Relaxed structures: Pm-3m TiIr3(100) on Fm-3m CaS(100)

1 cell of TiIr3(100) on 1 of CaS(100), with [001] along [011]; the film is strained by +4.7% and +4.7% in the plane and −3.7% along its normal. The learned potential PET-MAD placed the film on the substrate, for up to three pairs of terminations. DFT then relaxed up to 6 Å on each side of the interface, with the rest of the substrate held and the rest of the film rigid, and the same atoms of each slab alone.

The interface (7 Ca, 9 Ir, 7 S and 3 Ti atoms), relaxed in r2SCAN+rVV10:
26
Lattice="4.0193 0 0 0 4.0193 0 0 0 43.2" pbc="T T F"
S 2.013 2.008 7.344
Ca 0.003 4.017 7.425
Ca 2.012 2.009 10.184
S 0.001 4.019 10.219
Ca 0 0 13.041
S 2.01 2.01 13.041
S 0 0 15.883
Ca 2.01 2.01 15.883
Ca 0 0 18.726
S 2.01 2.01 18.726
S 0.068 3.952 21.548
Ca 2.082 1.937 21.585
Ca 0.225 3.795 24.332
S 2.169 1.851 24.568
Ir 0.654 1.421 26.616
Ir 2.599 3.366 26.616
Ir 2.689 1.331 28.308
Ti 0.605 3.416 28.347
Ir 0.64 1.364 30.241
Ir 2.656 3.381 30.241
Ti 0.64 3.378 31.976
Ir 2.655 1.366 32.05
Ir 0.65 1.365 33.923
Ir 2.658 3.376 33.923
Ti 0.647 3.381 35.606
Ir 2.662 1.362 35.707

The strained slab of Pm-3m TiIr3(100) alone (9 Ir and 3 Ti atoms), relaxed in r2SCAN+rVV10:
12
Lattice="4.0193 0 0 0 4.0193 0 0 0 22.4" pbc="T T F"
Ir 0.875 1.136 6.676
Ir 2.887 3.143 6.676
Ti 0.876 3.145 8.341
Ir 2.886 1.133 8.355
Ir 0.876 1.134 10.287
Ir 2.884 3.143 10.287
Ti 0.871 3.146 12.008
Ir 2.887 1.133 12.082
Ir 0.882 1.132 13.955
Ir 2.889 3.143 13.955
Ti 0.879 3.148 15.638
Ir 2.893 1.129 15.739

The interface (7 Ca, 9 Ir, 7 S and 3 Ti atoms), relaxed in r2SCAN+rVV10:
26
Lattice="4.0193 0 0 0 4.0193 0 0 0 43.2" pbc="T T F"
S 2.013 2.008 7.225
Ca 0.003 4.017 7.307
Ca 2.012 2.009 10.065
S 0.001 4.019 10.1
Ca 0 0 12.923
S 2.01 2.01 12.923
S 0 0 15.765
Ca 2.01 2.01 15.765
Ca 0 0 18.607
S 2.01 2.01 18.607
S 0.003 0.001 21.436
Ca 2.012 2.01 21.444
Ca 0.005 0.001 24.277
S 2.015 2.011 24.309
Ti 2.017 2.011 26.813
Ir 0.008 0.002 27.042
Ir 2.018 0.001 28.652
Ir 0.008 2.011 28.652
Ir 0.008 0.001 30.6
Ti 2.018 2.011 30.563
Ir 2.018 0.002 32.334
Ir 0.008 2.011 32.333
Ti 2.025 2.017 34.239
Ir 0.005 4.016 34.246
Ir 2.016 0.006 35.916
Ir 0.016 2.007 35.914

The strained slab of Pm-3m TiIr3(100) alone (9 Ir and 3 Ti atoms), relaxed in r2SCAN+rVV10:
12
Lattice="4.0193 0 0 0 4.0193 0 0 0 22.4" pbc="T T F"
Ir 0.01 0.006 6.742
Ti 2.019 2.019 6.826
Ir 2.02 0.007 8.451
Ir 0.01 2.017 8.451
Ir 0.01 0.007 10.393
Ti 2.02 2.018 10.404
Ir 2.019 0.008 12.159
Ir 0.009 2.017 12.158
Ir 0.007 0.003 14.071
Ti 2.027 2.023 14.063
Ir 2.017 0.012 15.74
Ir 0.018 2.013 15.739
